Relaxed structures from a DFT study of the etch step (*Ge)2(*GeCl)GeCl + H(g) → (*Ge)2GeHCl + *GeCl• (H• breaking the Ge-Ge dimer bond) on Ge(100)-(2×1), with one Cl on each dimer atom

They can include metastable forms and reference structures, such as a clean host or a free molecule. Learned potentials proposed many of the starting structures, and made any amorphous part.

A slab (Cl8Ge56H17, net moment 1 μB), relaxed in r2SCAN+rVV10 with the first 32 atoms held:
81
Lattice="11.3135 0 0 0 11.3135 0 0 0 25" pbc="T T F"
H 3.676 0.848 6.005
H 9.331 0.846 6
H 4.809 1.98 6.005
H 10.467 1.982 6
H 0.846 3.674 6
H 6.505 3.676 6.005
H 1.982 4.811 6
H 7.637 4.809 6.005
H 3.674 6.503 6
H 9.333 6.505 6.005
H 4.811 7.639 6
H 10.465 7.637 6.005
H 0.848 9.333 6.005
H 6.503 9.331 6
H 1.98 10.465 6.005
H 7.639 10.467 6
Ge 2.828 0 6.937
Ge 8.485 0 6.937
Ge 0 2.828 6.937
Ge 5.657 2.828 6.937
Ge 2.828 5.657 6.937
Ge 8.485 5.657 6.937
Ge 0 8.485 6.937
Ge 5.657 8.485 6.937
Ge 1.414 1.414 8.351
Ge 7.071 1.414 8.351
Ge 4.243 4.243 8.351
Ge 9.899 4.243 8.351
Ge 1.414 7.071 8.351
Ge 7.071 7.071 8.351
Ge 4.243 9.899 8.351
Ge 9.899 9.899 8.351
Ge 11.295 0.018 9.756
Ge 2.812 2.848 9.757
Ge 8.503 2.812 9.759
Ge 0.014 5.64 9.758
Ge 5.64 5.674 9.759
Ge 2.847 8.466 9.756
Ge 8.469 8.499 9.758
Ge 5.676 11.298 9.757
Ge 4.247 1.419 11.098
Ge 7.067 4.239 11.104
Ge 9.897 7.068 11.106
Ge 1.413 9.898 11.092
Ge 9.895 1.41 11.238
Ge 1.417 4.246 11.233
Ge 4.238 7.067 11.238
Ge 7.075 9.902 11.232
Ge 2.83 0.002 12.462
Ge 5.658 2.829 12.487
Ge 8.477 5.649 12.488
Ge 0.003 8.488 12.472
Ge 0.011 2.82 12.679
Ge 2.827 5.655 12.697
Ge 5.649 8.496 12.679
Ge 8.484 11.312 12.696
Ge 1.488 1.358 14.003
Ge 7.011 1.48 14.023
Ge 4.31 4.182 14.023
Ge 9.887 4.319 14.003
Ge 1.367 7.146 14.009
Ge 7.148 7.06 14.002
Ge 9.975 9.852 14.009
Ge 4.186 9.973 14.003
Ge 5.132 0.525 15.27
Ge 3.354 2.304 15.27
Ge 8.039 3.38 15.303
Ge 6.211 5.212 15.304
Ge 10.808 6.197 15.265
Ge 9.026 7.98 15.264
Ge 2.317 9.02 15.256
Ge 0.535 10.802 15.256
H 8.007 5.181 15.874
Cl 8.478 2.686 17.289
Cl 2.801 2.809 17.286
Cl 5.512 5.649 17.288
Cl 11.303 5.649 17.283
Cl 2.821 8.496 17.279
Cl 8.478 8.475 17.283
Cl 0.01 11.306 17.28
Cl 5.638 11.286 17.286

A slab (Cl8Ge56H17), relaxed in r2SCAN+rVV10 with the first 32 atoms held:
81
Lattice="11.3135 0 0 0 11.3135 0 0 0 25" pbc="T T F"
H 3.676 0.848 6.005
H 9.331 0.846 6
H 4.809 1.98 6.005
H 10.467 1.982 6
H 0.846 3.674 6
H 6.505 3.676 6.005
H 1.982 4.811 6
H 7.637 4.809 6.005
H 3.674 6.503 6
H 9.333 6.505 6.005
H 4.811 7.639 6
H 10.465 7.637 6.005
H 0.848 9.333 6.005
H 6.503 9.331 6
H 1.98 10.465 6.005
H 7.639 10.467 6
Ge 2.828 0 6.937
Ge 8.485 0 6.937
Ge 0 2.828 6.937
Ge 5.657 2.828 6.937
Ge 2.828 5.657 6.937
Ge 8.485 5.657 6.937
Ge 0 8.485 6.937
Ge 5.657 8.485 6.937
Ge 1.414 1.414 8.351
Ge 7.071 1.414 8.351
Ge 4.243 4.243 8.351
Ge 9.899 4.243 8.351
Ge 1.414 7.071 8.351
Ge 7.071 7.071 8.351
Ge 4.243 9.899 8.351
Ge 9.899 9.899 8.351
Ge 11.295 0.018 9.758
Ge 2.821 2.843 9.757
Ge 8.507 2.806 9.757
Ge 0.008 5.642 9.757
Ge 5.635 5.679 9.757
Ge 2.846 8.467 9.758
Ge 8.47 8.493 9.757
Ge 5.672 11.306 9.757
Ge 4.257 1.428 11.125
Ge 7.071 4.243 11.088
Ge 9.885 7.057 11.125
Ge 1.414 9.899 11.1
Ge 9.902 1.412 11.244
Ge 1.414 4.243 11.214
Ge 4.24 7.073 11.244
Ge 7.071 9.899 11.214
Ge 2.829 0.001 12.48
Ge 5.685 2.856 12.507
Ge 8.457 5.629 12.506
Ge -0.001 8.484 12.48
Ge 0.022 2.831 12.672
Ge 2.807 5.654 12.672
Ge 5.659 8.507 12.672
Ge 8.483 11.291 12.672
Ge 1.472 1.358 14.017
Ge 7.027 1.443 14.006
Ge 4.273 4.199 14.006
Ge 9.87 4.287 14.006
Ge 7.115 7.041 14.006
Ge 1.357 7.127 14.017
Ge 9.956 9.842 14.017
Ge 4.186 9.956 14.017
Ge 5.138 0.522 15.257
Ge 3.351 2.309 15.257
Ge 10.791 6.176 15.257
Ge 9.005 7.963 15.257
Ge 2.3 9.014 15.259
Ge 0.529 10.785 15.259
Ge 8.274 3.04 15.378
Ge 5.869 5.444 15.379
H 7.074 4.24 15.809
Cl 9.155 2.16 17.128
Cl 4.987 6.325 17.129
Cl 5.672 0.036 17.285
Cl 2.865 2.843 17.285
Cl 11.278 5.642 17.285
Cl 8.47 8.449 17.285
Cl 2.654 8.661 17.35
Cl 0.174 11.139 17.35

A slab (Cl8Ge56H17, net moment 1 μB), relaxed in r2SCAN+rVV10 with the first 32 atoms held:
81
Lattice="11.3135 0 0 0 11.3135 0 0 0 25" pbc="T T F"
H 3.676 0.848 6.005
H 9.331 0.846 6
H 4.809 1.98 6.005
H 10.467 1.982 6
H 0.846 3.674 6
H 6.505 3.676 6.005
H 1.982 4.811 6
H 7.637 4.809 6.005
H 3.674 6.503 6
H 9.333 6.505 6.005
H 4.811 7.639 6
H 10.465 7.637 6.005
H 0.848 9.333 6.005
H 6.503 9.331 6
H 1.98 10.465 6.005
H 7.639 10.467 6
Ge 2.828 0 6.937
Ge 8.485 0 6.937
Ge 0 2.828 6.937
Ge 5.657 2.828 6.937
Ge 2.828 5.657 6.937
Ge 8.485 5.657 6.937
Ge 0 8.485 6.937
Ge 5.657 8.485 6.937
Ge 1.414 1.414 8.351
Ge 7.071 1.414 8.351
Ge 4.243 4.243 8.351
Ge 9.899 4.243 8.351
Ge 1.414 7.071 8.351
Ge 7.071 7.071 8.351
Ge 4.243 9.899 8.351
Ge 9.899 9.899 8.351
Ge 11.297 0.017 9.759
Ge 2.821 2.842 9.757
Ge 8.509 2.804 9.756
Ge 0.007 5.643 9.757
Ge 5.633 5.681 9.756
Ge 2.845 8.469 9.759
Ge 8.471 8.492 9.757
Ge 5.67 11.307 9.757
Ge 4.254 1.426 11.127
Ge 7.071 4.243 11.081
Ge 9.888 7.059 11.127
Ge 1.414 9.9 11.103
Ge 9.903 1.41 11.244
Ge 1.414 4.243 11.209
Ge 4.238 7.075 11.244
Ge 7.071 9.899 11.209
Ge 2.828 0 12.486
Ge 5.685 2.857 12.498
Ge 8.456 5.628 12.497
Ge 0 8.485 12.486
Ge 0.025 2.831 12.671
Ge 2.804 5.654 12.671
Ge 5.659 8.51 12.671
Ge 8.483 11.289 12.671
Ge 1.472 1.36 14.022
Ge 7.028 1.446 13.993
Ge 4.276 4.2 13.994
Ge 9.867 4.286 13.993
Ge 7.114 7.038 13.993
Ge 1.357 7.126 14.022
Ge 9.954 9.842 14.021
Ge 4.188 9.957 14.023
Ge 5.142 0.527 15.257
Ge 3.356 2.314 15.257
Ge 10.787 6.171 15.257
Ge 8.999 7.958 15.256
Ge 2.3 9.014 15.261
Ge 0.528 10.786 15.259
Ge 8.277 3.037 15.363
Ge 5.865 5.449 15.366
H 7.079 4.236 15.813
Cl 9.193 2.125 17.08
Cl 4.943 6.37 17.074
Cl 5.684 0.047 17.285
Cl 2.876 2.855 17.285
Cl 11.266 5.631 17.285
Cl 8.457 8.438 17.283
Cl 2.641 8.674 17.355
Cl 0.182 11.129 17.352

A slab (Cl8Ge56H17), relaxed in r2SCAN+rVV10 with the first 32 atoms held:
81
Lattice="11.3135 0 0 0 11.3135 0 0 0 25" pbc="T T F"
H 3.676 0.848 6.005
H 9.331 0.846 6
H 4.809 1.98 6.005
H 10.467 1.982 6
H 0.846 3.674 6
H 6.505 3.676 6.005
H 1.982 4.811 6
H 7.637 4.809 6.005
H 3.674 6.503 6
H 9.333 6.505 6.005
H 4.811 7.639 6
H 10.465 7.637 6.005
H 0.848 9.333 6.005
H 6.503 9.331 6
H 1.98 10.465 6.005
H 7.639 10.467 6
Ge 2.828 0 6.937
Ge 8.485 0 6.937
Ge 0 2.828 6.937
Ge 5.657 2.828 6.937
Ge 2.828 5.657 6.937
Ge 8.485 5.657 6.937
Ge 0 8.485 6.937
Ge 5.657 8.485 6.937
Ge 1.414 1.414 8.351
Ge 7.071 1.414 8.351
Ge 4.243 4.243 8.351
Ge 9.899 4.243 8.351
Ge 1.414 7.071 8.351
Ge 7.071 7.071 8.351
Ge 4.243 9.899 8.351
Ge 9.899 9.899 8.351
Ge 11.289 0.019 9.752
Ge 2.82 2.84 9.761
Ge 8.505 2.806 9.763
Ge 0.014 5.64 9.757
Ge 5.641 5.669 9.754
Ge 2.848 8.462 9.759
Ge 8.459 8.514 9.77
Ge 5.675 11.299 9.763
Ge 4.26 1.419 11.115
Ge 7.076 4.246 11.097
Ge 9.889 7.063 11.097
Ge 1.405 9.897 11.08
Ge 9.918 1.424 11.246
Ge 1.416 4.246 11.223
Ge 4.245 7.06 11.235
Ge 7.067 9.923 11.265
Ge 5.676 2.845 12.5
Ge 8.515 5.607 12.494
Ge 11.303 8.484 12.461
Ge 2.82 11.302 12.455
Ge 8.499 0.033 12.732
Ge 11.306 2.858 12.708
Ge 2.816 5.651 12.692
Ge 5.663 8.464 12.695
Ge 1.47 1.354 13.988
Ge 4.288 4.186 14.018
Ge 7.165 6.995 13.994
Ge 1.317 7.108 13.993
Ge 9.954 9.827 14.016
Ge 4.137 9.903 13.977
Ge 7.029 1.526 14.072
Ge 9.742 4.186 14.075
Ge 5.104 0.456 15.209
Ge 0.508 10.803 15.249
Ge 3.35 2.279 15.257
Ge 6.082 5.252 15.311
Ge 10.757 6.11 15.253
Ge 9.024 7.938 15.276
Ge 2.254 8.998 15.276
Ge 7.269 3.162 15.95
H 6.24 2.615 16.961
Cl 5.285 6.065 17.148
Cl 9.054 3.185 17.171
Cl 5.623 11.152 17.212
Cl 11.29 0.015 17.266
Cl 2.852 2.782 17.291
Cl 0.148 5.777 17.26
Cl 8.484 8.446 17.295
Cl 2.729 8.597 17.329

A slab (Cl8Ge56H17, net moment 1 μB), relaxed in r2SCAN+rVV10 with the first 32 atoms held:
81
Lattice="11.3135 0 0 0 11.3135 0 0 0 27.5" pbc="T T F"
H 3.676 0.848 6.005
H 9.331 0.846 6
H 4.809 1.98 6.005
H 10.467 1.982 6
H 0.846 3.674 6
H 6.505 3.676 6.005
H 1.982 4.811 6
H 7.637 4.809 6.005
H 3.674 6.503 6
H 9.333 6.505 6.005
H 4.811 7.639 6
H 10.465 7.637 6.005
H 0.848 9.333 6.005
H 6.503 9.331 6
H 1.98 10.465 6.005
H 7.639 10.467 6
Ge 2.828 0 6.937
Ge 8.485 0 6.937
Ge 0 2.828 6.937
Ge 5.657 2.828 6.937
Ge 2.828 5.657 6.937
Ge 8.485 5.657 6.937
Ge 0 8.485 6.937
Ge 5.657 8.485 6.937
Ge 1.414 1.414 8.351
Ge 7.071 1.414 8.351
Ge 4.243 4.243 8.351
Ge 9.899 4.243 8.351
Ge 1.414 7.071 8.351
Ge 7.071 7.071 8.351
Ge 4.243 9.899 8.351
Ge 9.899 9.899 8.351
Ge 11.295 0.018 9.756
Ge 2.812 2.848 9.757
Ge 8.503 2.812 9.759
Ge 0.014 5.64 9.758
Ge 5.64 5.674 9.759
Ge 2.847 8.466 9.756
Ge 8.469 8.499 9.758
Ge 5.676 11.298 9.757
Ge 4.247 1.419 11.098
Ge 7.067 4.239 11.104
Ge 9.897 7.068 11.106
Ge 1.413 9.898 11.092
Ge 9.895 1.41 11.238
Ge 1.417 4.246 11.233
Ge 4.238 7.067 11.238
Ge 7.075 9.902 11.232
Ge 2.83 0.002 12.462
Ge 5.658 2.829 12.487
Ge 8.477 5.649 12.488
Ge 0.003 8.488 12.472
Ge 0.011 2.82 12.679
Ge 2.827 5.656 12.697
Ge 5.649 8.496 12.679
Ge 8.484 11.312 12.696
Ge 1.488 1.358 14.003
Ge 7.01 1.48 14.023
Ge 4.309 4.182 14.023
Ge 9.887 4.319 14.003
Ge 1.367 7.146 14.009
Ge 7.148 7.06 14.002
Ge 9.975 9.852 14.009
Ge 4.186 9.973 14.003
Ge 5.132 0.525 15.27
Ge 3.354 2.304 15.27
Ge 8.039 3.38 15.303
Ge 6.211 5.212 15.304
Ge 10.808 6.197 15.265
Ge 9.026 7.98 15.264
Ge 2.317 9.02 15.256
Ge 0.535 10.802 15.256
H 8.008 5.182 15.873
Cl 8.478 2.686 17.289
Cl 2.801 2.809 17.286
Cl 5.512 5.649 17.288
Cl 11.304 5.649 17.283
Cl 2.821 8.496 17.279
Cl 8.478 8.475 17.283
Cl 0.01 11.306 17.28
Cl 5.638 11.286 17.286

A slab (Cl8Ge56H17, net moment 1 μB), relaxed in r2SCAN+rVV10 with the first 32 atoms held:
81
Lattice="11.3135 0 0 0 11.3135 0 0 0 27.5" pbc="T T F"
H 3.676 0.848 6.005
H 9.331 0.846 6
H 4.809 1.98 6.005
H 10.467 1.982 6
H 0.846 3.674 6
H 6.505 3.676 6.005
H 1.982 4.81 6
H 7.637 4.809 6.005
H 3.674 6.503 6
H 9.333 6.505 6.005
H 4.81 7.639 6
H 10.465 7.637 6.005
H 0.848 9.333 6.005
H 6.503 9.331 6
H 1.98 10.465 6.005
H 7.639 10.467 6
Ge 2.828 0 6.937
Ge 8.485 0 6.937
Ge 0 2.828 6.937
Ge 5.657 2.828 6.937
Ge 2.828 5.657 6.937
Ge 8.485 5.657 6.937
Ge 0 8.485 6.937
Ge 5.657 8.485 6.937
Ge 1.414 1.414 8.351
Ge 7.071 1.414 8.351
Ge 4.243 4.243 8.351
Ge 9.899 4.243 8.351
Ge 1.414 7.071 8.351
Ge 7.071 7.071 8.351
Ge 4.243 9.899 8.351
Ge 9.899 9.899 8.351
Ge 11.295 0.018 9.759
Ge 2.819 2.841 9.751
Ge 8.511 2.803 9.758
Ge 0.004 5.645 9.762
Ge 5.631 5.683 9.753
Ge 2.844 8.47 9.759
Ge 8.473 8.495 9.752
Ge 5.669 11.31 9.762
Ge 4.248 1.434 11.126
Ge 7.069 4.244 11.074
Ge 9.88 7.065 11.126
Ge 1.412 9.902 11.103
Ge 1.41 4.23 11.208
Ge 4.239 7.075 11.242
Ge 7.083 9.904 11.208
Ge 9.905 1.408 11.251
Ge 2.827 0.005 12.485
Ge 5.686 2.861 12.492
Ge 8.453 5.627 12.492
Ge 11.309 8.487 12.485
Ge 0.025 2.82 12.688
Ge 2.81 5.632 12.659
Ge 5.682 8.504 12.659
Ge 8.493 11.288 12.688
Ge 1.477 1.346 14.047
Ge 7.019 1.462 13.988
Ge 4.289 4.19 13.999
Ge 9.852 4.294 13.988
Ge 7.124 7.024 13.998
Ge 1.356 7.108 13.994
Ge 9.967 9.837 14.047
Ge 4.205 9.957 13.994
Ge 2.339 8.975 15.22
Ge 5.147 0.523 15.252
Ge 3.364 2.311 15.272
Ge 10.79 6.167 15.252
Ge 9.002 7.95 15.272
Ge 0.566 10.748 15.297
Ge 8.22 3.094 15.359
Ge 5.508 5.805 15.358
H 4.507 6.807 15.942
Cl 9.361 1.956 16.802
Cl 6.404 4.908 17.135
Cl 5.702 0.039 17.275
Cl 2.87 2.874 17.29
Cl 11.274 5.612 17.276
Cl 8.439 8.444 17.29
Cl 2.841 8.473 17.261
Cl 0.3 11.013 17.416

A slab (Cl8Ge56H17), relaxed in r2SCAN+rVV10 with the first 32 atoms held:
81
Lattice="11.3135 0 0 0 11.3135 0 0 0 27.5" pbc="T T F"
H 3.676 0.848 6.005
H 9.331 0.846 6
H 4.809 1.98 6.005
H 10.467 1.982 6
H 0.846 3.674 6
H 6.505 3.676 6.005
H 1.982 4.811 6
H 7.637 4.809 6.005
H 3.674 6.503 6
H 9.333 6.505 6.005
H 4.811 7.639 6
H 10.465 7.637 6.005
H 0.848 9.333 6.005
H 6.503 9.331 6
H 1.98 10.465 6.005
H 7.639 10.467 6
Ge 2.828 0 6.937
Ge 8.485 0 6.937
Ge 0 2.828 6.937
Ge 5.657 2.828 6.937
Ge 2.828 5.657 6.937
Ge 8.485 5.657 6.937
Ge 0 8.485 6.937
Ge 5.657 8.485 6.937
Ge 1.414 1.414 8.351
Ge 7.071 1.414 8.351
Ge 4.243 4.243 8.351
Ge 9.899 4.243 8.351
Ge 1.414 7.071 8.351
Ge 7.071 7.071 8.351
Ge 4.243 9.899 8.351
Ge 9.899 9.899 8.351
Ge 11.295 0.018 9.758
Ge 2.821 2.843 9.757
Ge 8.507 2.806 9.757
Ge 0.008 5.642 9.757
Ge 5.635 5.679 9.757
Ge 2.846 8.467 9.758
Ge 8.47 8.493 9.757
Ge 5.672 11.306 9.757
Ge 4.257 1.428 11.125
Ge 7.071 4.243 11.088
Ge 9.885 7.057 11.125
Ge 1.414 9.899 11.1
Ge 9.902 1.412 11.244
Ge 1.414 4.243 11.214
Ge 4.24 7.073 11.244
Ge 7.071 9.899 11.214
Ge 2.829 0.001 12.48
Ge 5.685 2.856 12.506
Ge 8.457 5.629 12.506
Ge -0.001 8.484 12.48
Ge 0.022 2.831 12.672
Ge 2.806 5.654 12.673
Ge 5.659 8.507 12.672
Ge 8.483 11.291 12.672
Ge 1.472 1.358 14.017
Ge 7.027 1.443 14.006
Ge 4.272 4.199 14.006
Ge 9.87 4.287 14.006
Ge 7.115 7.041 14.006
Ge 1.357 7.127 14.017
Ge 9.956 9.842 14.017
Ge 4.186 9.956 14.017
Ge 5.138 0.522 15.258
Ge 3.351 2.309 15.257
Ge 10.791 6.176 15.258
Ge 9.005 7.963 15.257
Ge 2.3 9.014 15.259
Ge 0.529 10.785 15.259
Ge 8.274 3.04 15.378
Ge 5.869 5.444 15.379
H 7.074 4.241 15.809
Cl 9.155 2.16 17.128
Cl 4.988 6.325 17.129
Cl 5.672 0.036 17.285
Cl 2.865 2.843 17.285
Cl 11.277 5.642 17.286
Cl 8.47 8.449 17.285
Cl 2.654 8.66 17.35
Cl 0.174 11.139 17.35

A slab (Cl8Ge56H17, net moment 1 μB), relaxed in r2SCAN+rVV10 with the first 32 atoms held:
81
Lattice="11.3135 0 0 0 11.3135 0 0 0 27.5" pbc="T T F"
H 3.676 0.848 6.005
H 9.331 0.846 6
H 4.809 1.98 6.005
H 10.467 1.982 6
H 0.846 3.674 6
H 6.505 3.676 6.005
H 1.982 4.811 6
H 7.637 4.809 6.005
H 3.674 6.503 6
H 9.333 6.505 6.005
H 4.811 7.639 6
H 10.465 7.637 6.005
H 0.848 9.333 6.005
H 6.503 9.331 6
H 1.98 10.465 6.005
H 7.639 10.467 6
Ge 2.828 0 6.937
Ge 8.485 0 6.937
Ge 0 2.828 6.937
Ge 5.657 2.828 6.937
Ge 2.828 5.657 6.937
Ge 8.485 5.657 6.937
Ge 0 8.485 6.937
Ge 5.657 8.485 6.937
Ge 1.414 1.414 8.351
Ge 7.071 1.414 8.351
Ge 4.243 4.243 8.351
Ge 9.899 4.243 8.351
Ge 1.414 7.071 8.351
Ge 7.071 7.071 8.351
Ge 4.243 9.899 8.351
Ge 9.899 9.899 8.351
Ge 11.297 0.017 9.759
Ge 2.821 2.842 9.757
Ge 8.509 2.804 9.756
Ge 0.007 5.643 9.757
Ge 5.633 5.681 9.756
Ge 2.845 8.469 9.759
Ge 8.471 8.492 9.757
Ge 5.67 11.307 9.757
Ge 4.254 1.426 11.127
Ge 7.071 4.243 11.081
Ge 9.888 7.059 11.127
Ge 1.414 9.9 11.103
Ge 9.903 1.41 11.244
Ge 1.414 4.243 11.209
Ge 4.238 7.075 11.244
Ge 7.071 9.899 11.209
Ge 2.828 0 12.486
Ge 5.685 2.857 12.498
Ge 8.456 5.628 12.497
Ge 0 8.485 12.486
Ge 0.025 2.831 12.671
Ge 2.804 5.654 12.671
Ge 5.659 8.51 12.671
Ge 8.483 11.289 12.671
Ge 1.472 1.36 14.022
Ge 7.028 1.446 13.993
Ge 4.276 4.2 13.994
Ge 9.867 4.286 13.992
Ge 7.114 7.038 13.993
Ge 1.357 7.126 14.022
Ge 9.954 9.842 14.021
Ge 4.188 9.957 14.023
Ge 5.142 0.527 15.258
Ge 3.356 2.314 15.257
Ge 10.787 6.171 15.257
Ge 8.999 7.958 15.256
Ge 2.3 9.014 15.261
Ge 0.528 10.786 15.26
Ge 8.277 3.037 15.363
Ge 5.865 5.449 15.366
H 7.079 4.236 15.813
Cl 9.193 2.125 17.08
Cl 4.943 6.37 17.074
Cl 5.684 0.047 17.285
Cl 2.876 2.855 17.285
Cl 11.266 5.631 17.285
Cl 8.457 8.438 17.283
Cl 2.641 8.674 17.355
Cl 0.182 11.129 17.352

A slab (Cl8Ge56H17, net moment 1 μB), relaxed in r2SCAN+rVV10 with the first 32 atoms held:
81
Lattice="11.3135 0 0 0 11.3135 0 0 0 27.5" pbc="T T F"
H 3.676 0.848 6.005
H 9.331 0.846 6
H 4.809 1.98 6.005
H 10.467 1.982 6
H 0.846 3.674 6
H 6.505 3.676 6.005
H 1.982 4.811 6
H 7.637 4.809 6.005
H 3.674 6.503 6
H 9.333 6.505 6.005
H 4.811 7.639 6
H 10.465 7.637 6.005
H 0.848 9.333 6.005
H 6.503 9.331 6
H 1.98 10.465 6.005
H 7.639 10.467 6
Ge 2.828 0 6.937
Ge 8.485 0 6.937
Ge 0 2.828 6.937
Ge 5.657 2.828 6.937
Ge 2.828 5.657 6.937
Ge 8.485 5.657 6.937
Ge 0 8.485 6.937
Ge 5.657 8.485 6.937
Ge 1.414 1.414 8.351
Ge 7.071 1.414 8.351
Ge 4.243 4.243 8.351
Ge 9.899 4.243 8.351
Ge 1.414 7.071 8.351
Ge 7.071 7.071 8.351
Ge 4.243 9.899 8.351
Ge 9.899 9.899 8.351
Ge 11.296 0.018 9.759
Ge 2.819 2.84 9.752
Ge 8.511 2.803 9.758
Ge 0.004 5.644 9.762
Ge 5.631 5.682 9.753
Ge 2.844 8.47 9.76
Ge 8.474 8.495 9.752
Ge 5.669 11.31 9.762
Ge 4.248 1.433 11.127
Ge 7.069 4.244 11.074
Ge 9.88 7.066 11.127
Ge 1.412 9.902 11.105
Ge 1.409 4.23 11.209
Ge 4.239 7.075 11.242
Ge 7.083 9.905 11.209
Ge 9.905 1.408 11.252
Ge 2.826 0.004 12.487
Ge 5.685 2.861 12.492
Ge 8.452 5.628 12.492
Ge 11.309 8.488 12.487
Ge 0.025 2.819 12.691
Ge 2.809 5.631 12.659
Ge 5.682 8.504 12.659
Ge 8.494 11.289 12.691
Ge 7.018 1.462 13.989
Ge 4.288 4.189 13.999
Ge 9.851 4.295 13.988
Ge 7.124 7.025 13.999
Ge 1.357 7.107 13.995
Ge 4.206 9.957 13.995
Ge 1.476 1.345 14.051
Ge 9.968 9.838 14.051
Ge 2.342 8.971 15.222
Ge 5.146 0.523 15.254
Ge 3.363 2.311 15.274
Ge 10.79 6.167 15.254
Ge 9.002 7.95 15.274
Ge 0.569 10.744 15.302
Ge 8.234 3.08 15.365
Ge 5.507 5.806 15.357
H 4.504 6.809 15.935
Cl 9.403 1.911 16.763
Cl 6.397 4.916 17.138
Cl 5.703 0.039 17.277
Cl 2.869 2.876 17.292
Cl 11.274 5.61 17.277
Cl 8.437 8.443 17.292
Cl 2.848 8.465 17.261
Cl 0.315 10.998 17.426
